Relaxed surfaces of Sr3NFO (P21/m)

Miller indices refer to the conventional cell with roughly a = 7.5 Å, b = 3.7 Å, c = 15.8 Å, beta = 90.5°. A slab's termination, or an adsorbate's site, needn't be the most stable one. Unless it was free, the lattice is the bulk crystal's, which may come from another functional.

A (001) slab (4 F, 4 N, 4 O and 12 Sr atoms), relaxed in r2SCAN with the first 8 atoms held:
24
Lattice="3.7223 0 0 0 7.4526 0 0 0 28.7089" pbc="T T F"
Sr 0.931 0.94 12.843
O 2.792 2.74 12.929
Sr 0.931 4.667 12.943
O 2.792 6.582 12.892
Sr 2.792 2.93 15.442
F 0.931 0.957 15.48
N 0.931 4.595 15.524
Sr 2.792 6.374 15.56
Sr 0.931 1.112 7.783
Sr 0.931 4.487 7.766
F 2.792 6.53 7.822
N 2.792 2.798 7.869
O 0.931 0.88 10.335
Sr 2.792 2.822 10.341
O 0.931 4.727 10.303
Sr 2.792 6.517 10.387
Sr 0.931 4.828 18.117
Sr 0.931 0.856 18.225
F 2.792 2.853 18.22
N 2.792 6.563 18.195
N 0.931 1.077 20.686
Sr 2.792 6.753 20.746
F 0.931 4.674 20.76
Sr 2.792 2.684 20.906

A (001) slab (4 F, 4 N, 4 O and 12 Sr atoms), relaxed in r2SCAN:
24
Lattice="3.7223 0 0 0 7.4526 0 0 0 28.776" pbc="T T F"
Sr 2.792 6.679 7.769
Sr 2.792 2.601 7.932
F 0.931 4.692 7.941
N 0.931 0.827 7.997
Sr 0.931 1.066 10.502
N 2.792 2.864 10.471
Sr 0.931 4.539 10.54
F 2.792 6.489 10.496
O 0.931 0.882 13.137
Sr 2.792 2.808 13.073
O 0.931 4.718 13.089
Sr 2.792 6.518 13.168
Sr 0.931 0.945 15.608
O 2.792 6.581 15.639
O 2.792 2.745 15.687
Sr 0.931 4.655 15.703
Sr 2.792 2.924 18.236
F 0.931 0.974 18.28
N 0.931 4.599 18.305
Sr 2.792 6.397 18.274
F 2.792 2.771 20.836
Sr 0.931 4.862 20.844
N 2.792 6.636 20.779
Sr 0.931 0.784 21.007

A (210) slab (16 F, 16 N, 16 O and 48 Sr atoms), relaxed in r2SCAN:
96
Lattice="10.534 0 0 -0.0074 15.8264 0 0 0 23.5113" pbc="T T F"
Sr 5.145 1.472 7.704
Sr 10.402 11.806 7.656
Sr 2.529 14.607 7.687
Sr 7.776 4.116 7.761
F 2.655 11.728 7.834
Sr 8.055 14.287 7.849
F 5.26 14.519 7.836
Sr 0.143 1.172 7.875
N 2.71 1.256 7.921
F 7.925 1.5 7.866
Sr 2.77 3.972 7.895
F 10.462 4.069 7.896
Sr 5.253 6.595 7.925
Sr 2.655 9.079 7.946
Sr 7.922 9.196 7.901
Sr 5.417 11.651 7.855
N 7.932 11.748 7.904
N 0.089 14.386 7.918
N 5.365 3.955 7.965
O 7.974 6.539 8
O 2.598 6.63 7.993
Sr 0.025 6.691 7.96
O 5.239 9.147 7.973
O 0.075 9.169 7.996
F 5.314 1.345 10.331
F 7.925 4.029 10.33
F 2.665 14.436 10.32
N 0.027 1.306 10.426
Sr 2.563 1.403 10.372
Sr 5.193 4.033 10.401
O 10.505 6.639 10.401
O 2.599 9.222 10.389
F 0.018 11.762 10.4
N 5.221 11.824 10.351
Sr 7.81 11.85 10.358
N 7.915 14.48 10.409
Sr 10.459 14.552 10.361
Sr 8.02 1.208 10.502
Sr 0.123 3.922 10.542
N 2.704 3.965 10.507
Sr 2.639 6.554 10.494
O 5.319 6.569 10.469
Sr 7.905 6.67 10.476
Sr 0.007 9.157 10.471
Sr 5.275 9.238 10.468
O 7.948 9.162 10.464
Sr 2.727 11.776 10.469
Sr 5.378 14.387 10.476
Sr 10.421 1.437 13.035
Sr 2.538 4.048 13.042
Sr 10.524 6.586 13.043
Sr 5.258 6.667 13.04
O 7.851 6.662 13.047
Sr 7.894 9.154 13.035
Sr 2.626 9.27 13.017
O 10.48 9.255 13.042
N 2.562 11.859 13.005
Sr 5.142 11.902 12.969
Sr 7.779 14.616 13.009
N 7.884 1.344 13.102
F 5.247 4.062 13.111
O 2.666 6.602 13.122
O 5.294 9.185 13.11
Sr 0.072 11.791 13.111
Sr 2.703 14.42 13.139
N 5.238 14.518 13.085
Sr 5.34 1.272 13.15
F 2.601 1.388 13.191
N 0.045 3.999 13.16
Sr 7.989 3.974 13.153
F 7.874 11.795 13.181
F 10.485 14.479 13.18
O 0.026 6.677 15.538
O 5.19 6.655 15.515
O 2.667 9.194 15.519
O 7.825 9.285 15.511
N 10.434 11.869 15.546
N 5.176 1.438 15.594
N 7.868 4.076 15.608
Sr 7.877 6.628 15.61
Sr 2.61 6.745 15.565
Sr 5.24 9.133 15.552
Sr 0.012 9.229 15.586
F 5.337 11.755 15.615
Sr 2.495 11.852 15.617
F 7.874 14.324 15.646
N 2.555 14.568 15.59
Sr 5.123 14.652 15.637
F 0.005 1.305 15.675
Sr 7.744 1.537 15.663
F 2.611 4.096 15.677
Sr 10.382 4.173 15.656
Sr 2.736 1.217 15.824
Sr 8.023 11.708 15.75
Sr 0.12 14.352 15.807
Sr 5.398 4.018 15.855

A (10-1) slab (8 F, 8 N, 8 O and 24 Sr atoms), relaxed in r2SCAN:
48
Lattice="3.7223 0 0 0 17.4888 0 0 0 30.4426" pbc="T T F"
F 0.931 6.901 8.018
F 2.792 3.412 8.474
Sr 0.931 9.023 9.122
Sr 2.792 5.756 9.231
Sr 0.931 2.688 9.86
O 2.792 8.152 10.413
O 0.931 10.99 10.354
Sr 2.792 16.784 10.567
N 0.931 4.944 10.951
Sr 0.931 13.251 11.212
N 2.792 1.572 11.469
Sr 2.792 10.336 11.788
N 0.931 15.9 11.948
Sr 0.931 7.181 12.126
Sr 2.792 4.161 12.446
N 2.792 12.731 12.875
Sr 0.931 0.888 12.983
O 0.931 9.535 13.548
Sr 2.792 15.108 13.605
O 2.792 6.438 13.806
F 0.931 3.195 14.32
Sr 0.931 11.9 14.367
F 2.792 17.435 14.927
Sr 2.792 8.655 14.989
Sr 0.931 5.663 15.454
F 0.931 14.371 15.516
Sr 2.792 2.418 16.075
F 2.792 11.123 16.123
O 0.931 7.879 16.637
Sr 0.931 16.699 16.838
O 2.792 4.783 16.895
Sr 2.792 13.429 17.46
N 0.931 1.586 17.567
Sr 0.931 10.156 17.997
Sr 2.792 7.136 18.316
N 2.792 15.906 18.495
Sr 0.931 3.982 18.654
N 0.931 12.746 18.973
Sr 2.792 1.066 19.231
N 2.792 9.374 19.492
Sr 0.931 15.023 19.876
O 0.931 6.166 20.03
O 2.792 3.328 20.088
Sr 2.792 11.63 20.582
Sr 0.931 8.561 21.212
Sr 2.792 5.295 21.32
F 0.931 10.905 21.968
F 2.792 7.417 22.425

A (001) slab (8 F, 8 N, 8 O and 24 Sr atoms), relaxed in r2SCAN with the first 24 atoms held:
48
Lattice="3.7223 0 0 0 7.4526 0 0 0 44.5352" pbc="T T F"
Sr 2.792 2.93 15.442
F 0.931 0.957 15.48
N 0.931 4.595 15.524
Sr 2.792 6.374 15.56
Sr 0.931 4.803 18.078
F 2.792 2.788 18.16
N 2.792 6.523 18.2
Sr 0.931 0.797 18.318
Sr 2.792 6.656 20.768
N 0.931 0.929 20.886
F 0.931 4.665 20.926
Sr 2.792 2.65 21.009
Sr 0.931 1.078 23.526
N 2.792 2.858 23.563
Sr 0.931 4.523 23.644
F 2.792 6.496 23.606
Sr 2.792 2.786 26.144
O 0.931 0.871 26.195
O 0.931 4.712 26.158
Sr 2.792 6.513 26.244
Sr 0.931 0.929 28.669
O 2.792 6.572 28.718
O 2.792 2.73 28.755
Sr 0.931 4.656 28.769
Sr 0.931 1.109 7.785
Sr 0.931 4.482 7.769
F 2.792 6.526 7.823
N 2.792 2.794 7.873
O 0.931 0.875 10.335
Sr 2.792 2.817 10.347
O 0.931 4.725 10.304
Sr 2.792 6.514 10.385
Sr 0.931 0.929 12.842
O 2.792 2.737 12.94
Sr 0.931 4.672 12.938
O 2.792 6.576 12.891
F 0.931 0.946 31.296
Sr 2.792 2.915 31.278
N 0.931 4.581 31.351
Sr 2.792 6.37 31.381
Sr 0.931 4.824 33.942
F 2.792 2.846 34.048
N 2.792 6.562 34.02
Sr 0.931 0.852 34.055
N 0.931 1.07 36.519
F 0.931 4.666 36.587
Sr 2.792 6.747 36.574
Sr 2.792 2.678 36.739

A (001) slab (8 F, 8 N, 8 O and 24 Sr atoms), relaxed in r2SCAN with the first 24 atoms held:
48
Lattice="3.7223 0 0 0 7.4526 0 0 0 44.6024" pbc="T T F"
Sr 0.931 0.94 15.601
O 2.792 6.582 15.65
O 2.792 2.74 15.687
Sr 0.931 4.667 15.701
F 0.931 0.957 18.238
Sr 2.792 2.93 18.2
N 0.931 4.595 18.282
Sr 2.792 6.374 18.318
Sr 0.931 4.803 20.836
F 2.792 2.788 20.918
N 2.792 6.523 20.958
Sr 0.931 0.797 21.076
Sr 2.792 6.656 23.526
N 0.931 0.929 23.644
F 0.931 4.665 23.684
Sr 2.792 2.65 23.767
Sr 0.931 1.078 26.284
N 2.792 2.858 26.321
Sr 0.931 4.523 26.402
F 2.792 6.496 26.364
Sr 2.792 2.786 28.902
O 0.931 4.712 28.916
O 0.931 0.871 28.953
Sr 2.792 6.513 29.002
Sr 2.792 6.68 7.767
Sr 2.792 2.602 7.926
F 0.931 4.693 7.932
N 0.931 0.83 7.991
Sr 0.931 1.067 10.497
N 2.792 2.865 10.47
Sr 0.931 4.539 10.534
F 2.792 6.491 10.488
O 0.931 0.878 13.128
Sr 2.792 2.809 13.068
O 0.931 4.722 13.084
Sr 2.792 6.518 13.166
Sr 0.931 0.935 31.437
O 2.792 2.731 31.519
Sr 0.931 4.644 31.535
O 2.792 6.575 31.475
F 0.931 0.962 34.114
Sr 2.792 2.914 34.068
N 0.931 4.588 34.132
Sr 2.792 6.386 34.106
N 2.792 6.623 36.611
F 2.792 2.759 36.67
Sr 0.931 4.851 36.677
Sr 0.931 0.773 36.836
